Relaxed structures: Fddd Sc2Se3(001) on Pnma LaGaO3(001)

2 cells of Sc2Se3(001) on 2 of LaGaO3(001), with [100] along [010]; the film is strained by +1.3% and +1.1% in the plane and −0.4% along its normal. The learned potential PET-MAD placed the film on the substrate, for up to three pairs of terminations. DFT then relaxed up to 6 Å on each side of the interface, with the rest of the substrate held and the rest of the film rigid, and the same atoms of each slab alone.

The interface (28 Ga, 28 La, 84 O, 32 Sc and 48 Se atoms), relaxed in r2SCAN+rVV10:
220
Lattice="0 7.7711 0 -10.9816 0 0 0 0 56" pbc="T T F"
O -6.434 0.043 7.427
O -0.944 0.043 7.427
O -6.437 3.844 7.427
O -0.946 3.844 7.427
O -8.493 5.83 8.036
O -3.003 5.83 8.036
La -10.934 1.947 8.347
La -5.444 1.947 8.347
Ga -8.038 3.956 8.432
Ga -2.547 3.956 8.432
La -5.505 5.832 8.35
La -0.015 5.832 8.35
Ga -8.037 7.705 8.432
Ga -2.547 7.705 8.432
O -8.355 1.942 8.491
O -2.864 1.942 8.491
O -9.702 4.029 9.584
O -4.211 4.029 9.584
O -9.701 7.627 9.587
O -4.21 7.627 9.587
O -7.033 4.169 10.034
O -1.542 4.169 10.034
O -7.03 7.482 10.032
O -1.54 7.482 10.032
O -5.61 1.943 10.76
O -0.119 1.943 10.76
Ga -10.97 0.014 11.146
Ga -5.479 0.014 11.146
La -8.16 1.944 11.114
La -2.669 1.944 11.114
Ga -10.97 3.873 11.147
Ga -5.479 3.873 11.147
La -8.378 5.829 11.13
La -2.887 5.829 11.13
O -10.856 5.828 11.488
O -5.366 5.828 11.488
O -9.472 0.305 12.386
O -3.981 0.305 12.386
O -9.472 3.58 12.386
O -3.981 3.58 12.386
O -6.717 0.287 12.673
O -1.226 0.287 12.673
O -6.717 3.599 12.673
O -1.226 3.599 12.673
O -8.187 5.828 13.524
O -2.696 5.828 13.524
Ga -8.236 0 13.906
Ga -2.745 0 13.906
La -10.86 1.943 13.878
La -5.369 1.943 13.878
Ga -8.236 3.886 13.906
Ga -2.745 3.886 13.906
La -5.613 5.828 13.934
La -0.122 5.828 13.934
O -8.286 1.943 14.288
O -2.795 1.943 14.288
O -9.755 4.173 15.139
O -4.265 4.173 15.139
O -9.755 7.484 15.139
O -4.265 7.484 15.139
O -7.01 4.173 15.428
O -1.519 4.173 15.428
O -7.01 7.484 15.428
O -1.519 7.484 15.428
O -5.54 1.943 16.28
O -0.05 1.943 16.28
La -8.358 5.828 16.633
La -2.867 5.828 16.633
Ga -5.491 0 16.661
Ga 0 0 16.661
La -8.114 1.943 16.69
La -2.624 1.943 16.69
Ga -5.491 3.886 16.661
Ga 0 3.886 16.661
O -10.932 5.828 17.043
O -5.441 5.828 17.043
O -9.462 0.287 17.895
O -3.971 0.287 17.895
O -9.462 3.599 17.895
O -3.971 3.599 17.895
O -6.717 0.287 18.183
O -1.226 0.287 18.183
O -6.717 3.599 18.183
O -1.226 3.599 18.183
O -8.187 5.828 19.035
O -2.696 5.828 19.035
Ga -8.236 0 19.416
Ga -2.745 0 19.416
La -10.86 1.943 19.388
La -5.369 1.943 19.388
Ga -8.236 3.886 19.416
Ga -2.745 3.886 19.416
La -5.613 5.828 19.445
La -0.122 5.828 19.445
O -8.286 1.943 19.798
O -2.795 1.943 19.798
O -9.783 4.17 20.589
O -4.285 4.172 20.614
O -9.777 7.486 20.611
O -4.292 7.486 20.59
O -7.012 4.131 20.967
O -1.519 4.129 20.961
O -7.006 7.525 20.959
O -1.525 7.529 20.969
O -5.537 1.946 21.848
O -0.035 1.939 21.841
La -8.349 5.827 22.114
La -2.86 5.83 22.113
Ga -10.969 0.001 22.189
Ga -5.46 0.002 22.157
La -8.071 1.945 22.209
La -2.568 1.941 22.208
Ga -10.949 3.881 22.158
Ga -5.48 3.887 22.189
O -10.973 5.826 22.512
O -5.473 5.832 22.523
O -9.362 0.146 23.249
O -3.834 0.164 23.201
O -9.322 3.738 23.197
O -3.876 3.721 23.258
O -6.598 0.245 23.816
O -1.103 3.634 23.816
O -1.12 0.253 23.864
O -6.618 3.638 23.864
O -2.522 5.803 24.648
O -8.024 5.855 24.655
Ga -8.282 0.03 24.799
Ga -2.817 0.024 24.847
Ga -8.315 3.855 24.847
Ga -2.785 3.861 24.798
La -0.058 5.787 24.914
La -5.565 5.869 24.935
O -8.295 1.919 25.097
La -5.367 1.872 25.115
O -2.787 1.967 25.104
La -10.889 2.014 25.174
O -9.886 4.025 25.841
O -4.39 7.632 25.835
O -4.284 4.047 25.973
O -9.783 7.613 25.974
Se -6.834 3.888 27.639
Se -6.928 7.719 27.646
Se -1.345 7.769 27.642
Se -1.437 3.889 27.651
Sc -4.096 3.961 27.885
Sc -9.584 7.664 27.887
Se -9.636 1.939 29.532
Sc -6.873 1.934 29.463
Se -4.115 1.918 29.537
Sc -1.384 1.926 29.494
Sc -6.863 5.802 29.528
Sc -1.373 5.831 29.502
Se -9.601 5.733 29.626
Se -4.14 5.894 29.623
Se -6.927 0.026 31.39
Se -6.818 3.83 31.394
Se -1.435 3.901 31.395
Se -1.326 7.74 31.403
Sc -4.124 3.868 31.46
Sc -9.615 7.759 31.46
Sc -6.87 1.929 33.341
Sc -1.379 5.815 33.341
Se -9.577 1.887 33.364
Se -4.166 1.968 33.367
Se -4.086 5.773 33.364
Se -9.656 5.853 33.367
Se -6.869 0.015 35.24
Se -6.871 3.843 35.24
Sc -9.615 3.869 35.207
Se -1.378 3.9 35.24
Se -1.38 7.729 35.24
Sc -4.124 7.754 35.207
Sc -4.123 3.872 35.273
Sc -9.614 7.758 35.273
Sc -6.87 1.929 37.138
Se -4.162 1.887 37.114
Se -9.58 1.967 37.114
Se -9.653 5.773 37.114
Sc -1.379 5.814 37.138
Se -4.089 5.853 37.114
Se -6.831 0.028 39.093
Se -6.91 3.831 39.092
Sc -9.616 3.87 39.067
Se -1.34 3.914 39.093
Se -1.419 7.716 39.092
Sc -4.125 7.756 39.067
Sc -1.378 1.931 40.932
Sc -6.868 5.816 40.932
Sc -6.87 1.927 41.001
Se -4.124 1.9 40.965
Se -9.615 1.957 40.968
Se -9.615 5.786 40.965
Se -4.124 5.842 40.968
Sc -1.379 5.813 41.001
Se -1.419 0.025 42.84
Se -1.342 3.831 42.841
Se -6.91 3.911 42.84
Se -6.833 7.716 42.841
Sc -9.616 3.871 42.866
Sc -4.125 7.757 42.866
Sc -1.383 1.929 44.714
Sc -6.874 5.815 44.714
Se -4.075 1.897 44.809
Se -9.669 1.96 44.814
Se -9.566 5.782 44.809
Se -4.178 5.846 44.814
Se -6.888 0.032 46.606
Se -6.858 3.831 46.61
Se -1.397 3.918 46.606
Se -1.367 7.717 46.61
Sc -4.128 3.875 46.746
Sc -9.619 7.761 46.746
Sc -9.618 3.876 46.762
Sc -4.127 7.762 46.762
Sc -1.386 1.934 48.227
Sc -6.877 5.819 48.227
Se -9.815 1.919 48.597
Se -3.94 1.939 48.597
Se -9.431 5.825 48.597
Se -4.324 5.805 48.597

The strained slab of Fddd Sc2Se3(001) alone (32 Sc and 48 Se atoms), relaxed in r2SCAN+rVV10:
80
Lattice="0 7.7711 0 -10.9816 0 0 0 0 34.56" pbc="T T F"
Se -6.677 3.881 6.787
Se -1.565 3.854 6.786
Se -7.056 7.739 6.787
Se -1.186 7.766 6.787
Sc -4.121 3.868 7.132
Sc -9.612 7.753 7.132
Sc -6.866 1.925 8.623
Sc -1.375 1.927 8.64
Sc -6.867 5.811 8.643
Sc -1.375 5.811 8.624
Se -4.106 1.895 8.768
Se -9.626 1.953 8.769
Se -9.597 5.78 8.768
Se -4.136 5.838 8.769
Se -6.915 0.018 10.567
Se -6.815 3.83 10.566
Se -1.424 3.903 10.566
Se -1.325 7.715 10.566
Sc -4.119 3.865 10.672
Sc -9.611 7.751 10.672
Se -9.57 1.883 12.541
Sc -6.863 1.925 12.517
Se -4.159 1.963 12.543
Se -9.649 5.848 12.543
Se -4.079 5.768 12.541
Sc -1.372 5.81 12.517
Se -6.862 0.01 14.416
Se -6.864 3.838 14.416
Sc -9.608 3.864 14.383
Sc -4.116 3.868 14.45
Se -1.371 3.896 14.416
Sc -4.117 7.75 14.383
Se -1.373 7.724 14.416
Sc -9.607 7.753 14.45
Sc -6.863 1.924 16.315
Se -4.155 1.882 16.29
Se -9.573 1.963 16.29
Se -9.646 5.768 16.29
Se -4.082 5.848 16.29
Sc -1.372 5.81 16.315
Sc -9.609 3.865 18.244
Sc -4.118 7.751 18.244
Se -6.824 0.024 18.269
Se -6.903 3.826 18.269
Se -1.333 3.909 18.269
Se -1.413 7.712 18.269
Se -4.117 1.895 20.141
Sc -1.371 1.926 20.109
Se -9.608 1.952 20.145
Se -9.608 5.781 20.141
Sc -6.861 5.812 20.109
Se -4.117 5.838 20.145
Sc -6.863 1.923 20.177
Sc -1.372 5.808 20.177
Se -1.412 0.021 22.016
Se -1.335 3.826 22.017
Sc -9.609 3.867 22.042
Se -6.903 3.906 22.016
Se -6.826 7.712 22.017
Sc -4.118 7.752 22.042
Sc -1.376 1.925 23.891
Sc -6.867 5.81 23.891
Se -4.068 1.892 23.985
Se -9.662 1.955 23.99
Se -9.559 5.778 23.985
Se -4.171 5.841 23.99
Se -6.881 0.028 25.782
Se -6.851 3.827 25.787
Se -1.39 3.913 25.782
Se -1.36 7.712 25.787
Sc -9.611 3.872 25.938
Sc -4.121 3.871 25.923
Sc -9.612 7.756 25.923
Sc -4.12 7.757 25.938
Sc -1.379 1.929 27.404
Sc -6.87 5.815 27.404
Se -9.808 1.915 27.773
Se -3.933 1.935 27.774
Se -9.424 5.82 27.774
Se -4.317 5.8 27.773

The interface (28 Ga, 28 La, 84 O, 32 Sc and 48 Se atoms), relaxed in r2SCAN+rVV10:
220
Lattice="0 7.7711 0 -10.9816 0 0 0 0 56" pbc="T T F"
O -10.277 3.737 7.22
O -4.787 3.737 7.22
O -6.594 7.751 7.193
O -1.103 7.751 7.193
O -8.108 5.605 7.88
O -2.617 5.605 7.88
La -5.613 1.809 8.236
La -0.122 1.809 8.236
Ga -8.649 3.85 8.182
Ga -3.159 3.85 8.182
La -5.672 5.69 8.182
La -0.182 5.69 8.182
Ga -8.094 7.601 8.247
Ga -2.603 7.601 8.247
O -8.163 2.04 8.381
O -2.672 2.04 8.381
O -9.76 7.546 9.091
O -4.269 7.546 9.091
O -6.809 4.099 9.733
O -1.318 4.099 9.733
O -9.505 4.109 9.83
O -4.014 4.109 9.83
O -7.077 7.564 9.891
O -1.586 7.564 9.891
O -10.963 1.887 10.656
O -5.472 1.887 10.656
La -8.169 2.017 10.969
La -2.679 2.017 10.969
Ga -10.956 3.872 11.047
Ga -5.465 3.872 11.047
La -8.283 5.786 11.007
La -2.793 5.786 11.007
Ga -5.52 0.005 11.076
Ga -0.029 0.005 11.076
O -10.886 5.875 11.372
O -5.395 5.875 11.372
O -9.423 0.274 12.201
O -3.932 0.274 12.201
O -9.508 3.578 12.369
O -4.018 3.578 12.369
O -6.717 0.287 12.56
O -1.226 0.287 12.56
O -6.717 3.599 12.56
O -1.226 3.599 12.56
O -8.187 5.828 13.411
O -2.696 5.828 13.411
Ga -8.236 0 13.793
Ga -2.745 0 13.793
La -10.86 1.943 13.765
La -5.369 1.943 13.765
Ga -8.236 3.886 13.793
Ga -2.745 3.886 13.793
La -5.613 5.828 13.821
La -0.122 5.828 13.821
O -8.286 1.943 14.175
O -2.795 1.943 14.175
O -9.755 4.173 15.026
O -4.265 4.173 15.026
O -9.755 7.484 15.026
O -4.265 7.484 15.026
O -7.01 4.173 15.315
O -1.519 4.173 15.315
O -7.01 7.484 15.315
O -1.519 7.484 15.315
O -5.54 1.943 16.167
O -0.05 1.943 16.167
Ga -5.491 0 16.548
Ga 0 0 16.548
Ga -5.491 3.886 16.548
Ga 0 3.886 16.548
La -8.358 5.828 16.52
La -2.867 5.828 16.52
La -8.114 1.943 16.576
La -2.624 1.943 16.576
O -10.932 5.828 16.93
O -5.441 5.828 16.93
O -9.462 0.287 17.781
O -3.971 0.287 17.781
O -9.462 3.599 17.781
O -3.971 3.599 17.781
O -6.717 0.287 18.07
O -1.226 0.287 18.07
O -6.717 3.599 18.07
O -1.226 3.599 18.07
O -8.187 5.828 18.922
O -2.696 5.828 18.922
Ga -8.236 0 19.303
Ga -2.745 0 19.303
La -10.86 1.943 19.275
La -5.369 1.943 19.275
Ga -8.236 3.886 19.303
Ga -2.745 3.886 19.303
La -5.613 5.828 19.332
La -0.122 5.828 19.332
O -8.286 1.943 19.685
O -2.795 1.943 19.685
O -4.336 7.498 20.431
O -9.78 7.504 20.524
O -9.619 4.138 20.722
O -6.905 4.197 20.707
O -4.13 4.163 20.716
O -1.396 4.196 20.683
O -7.029 7.545 20.808
O -1.516 7.511 20.848
O -10.97 1.974 21.733
O -5.46 2.011 21.724
Ga -5.514 0.012 22.049
La -8.17 1.883 22.038
La -2.848 5.832 22.027
La -8.271 5.863 22.044
Ga -10.965 0.005 22.131
La -2.677 1.951 22.055
Ga -5.575 3.911 22.128
Ga -0.078 3.883 22.058
O -5.558 5.821 22.449
O -10.859 5.77 22.466
O -3.844 0.151 22.932
O -9.313 0.192 23.161
O -1.555 3.712 23.317
O -7.138 3.591 23.363
O -6.706 0.278 23.525
O -1.241 0.229 23.606
O -4.432 3.83 23.852
O -9.896 3.486 24.131
O -2.659 5.891 24.512
Ga -2.979 0.005 24.585
O -8.249 5.777 24.608
Ga -2.807 3.89 24.773
O -2.828 1.897 24.929
Ga -8.268 3.913 24.862
La -0.201 5.729 24.874
Ga -8.598 7.623 24.922
La -5.569 1.846 24.991
La -5.726 5.92 24.987
La -0.392 1.919 25.228
O -4.538 7.612 25.543
O -10.312 7.674 25.591
O -7.374 0.457 26.103
O -7.285 3.212 26.183
O -1.599 4.064 26.17
Sc -7.547 1.724 27.697
Se -4.606 5.266 27.797
Se -4.818 1.636 27.95
Se -10.265 5.407 27.875
Se -10.22 1.676 27.991
Sc -1.954 4.97 27.983
Se -1.995 7.199 29.55
Sc -4.781 7.355 29.62
Se -7.526 7.471 29.631
Sc -10.232 7.379 29.708
Sc -10.149 3.544 29.831
Se -7.481 3.534 29.797
Sc -4.814 3.467 29.819
Se -2.01 3.344 29.925
Sc -7.502 1.529 31.616
Se -4.801 1.466 31.586
Se -10.19 1.565 31.635
Se -4.713 5.498 31.588
Sc -2.019 5.451 31.639
Se -10.302 5.48 31.658
Sc -10.25 3.499 33.549
Sc -4.759 7.384 33.549
Se -7.543 3.457 33.573
Se -1.973 3.537 33.575
Se -2.052 7.343 33.573
Se -7.463 7.423 33.575
Se -4.758 1.527 35.448
Se -10.251 1.584 35.448
Sc -2.014 1.553 35.415
Se -10.249 5.413 35.448
Sc -7.505 5.438 35.415
Se -4.76 5.47 35.448
Sc -7.506 1.556 35.482
Sc -2.015 5.442 35.482
Sc -10.25 3.498 37.347
Se -7.54 3.537 37.322
Se -1.976 3.457 37.322
Se -7.466 7.342 37.322
Sc -4.759 7.384 37.347
Se -2.049 7.423 37.322
Se -4.719 1.515 39.301
Se -10.289 1.598 39.301
Sc -2.013 1.554 39.276
Se -10.21 5.401 39.301
Sc -7.504 5.44 39.276
Se -4.798 5.484 39.301
Sc -4.761 3.5 41.141
Sc -10.251 7.386 41.141
Sc -10.25 3.497 41.209
Se -7.505 3.526 41.177
Se -2.014 3.47 41.173
Se -7.505 7.355 41.173
Sc -4.759 7.382 41.209
Se -2.014 7.412 41.177
Se -10.287 1.515 43.049
Se -4.719 1.595 43.048
Se -4.796 5.401 43.049
Se -10.21 5.48 43.048
Sc -2.013 1.555 43.074
Sc -7.504 5.441 43.074
Sc -4.755 3.499 44.923
Sc -10.245 7.384 44.923
Se -7.451 3.53 45.022
Se -2.063 3.466 45.017
Se -7.554 7.352 45.017
Se -1.96 7.415 45.022
Se -4.771 1.515 46.819
Se -10.232 1.602 46.814
Se -10.262 5.401 46.819
Se -4.741 5.487 46.814
Sc -7.501 1.559 46.955
Sc -2.011 1.56 46.97
Sc -7.502 5.446 46.97
Sc -2.01 5.445 46.955
Sc -4.752 3.503 48.436
Sc -10.243 7.389 48.436
Se -7.305 3.489 48.805
Se -2.198 3.509 48.806
Se -7.689 7.394 48.806
Se -1.814 7.375 48.805
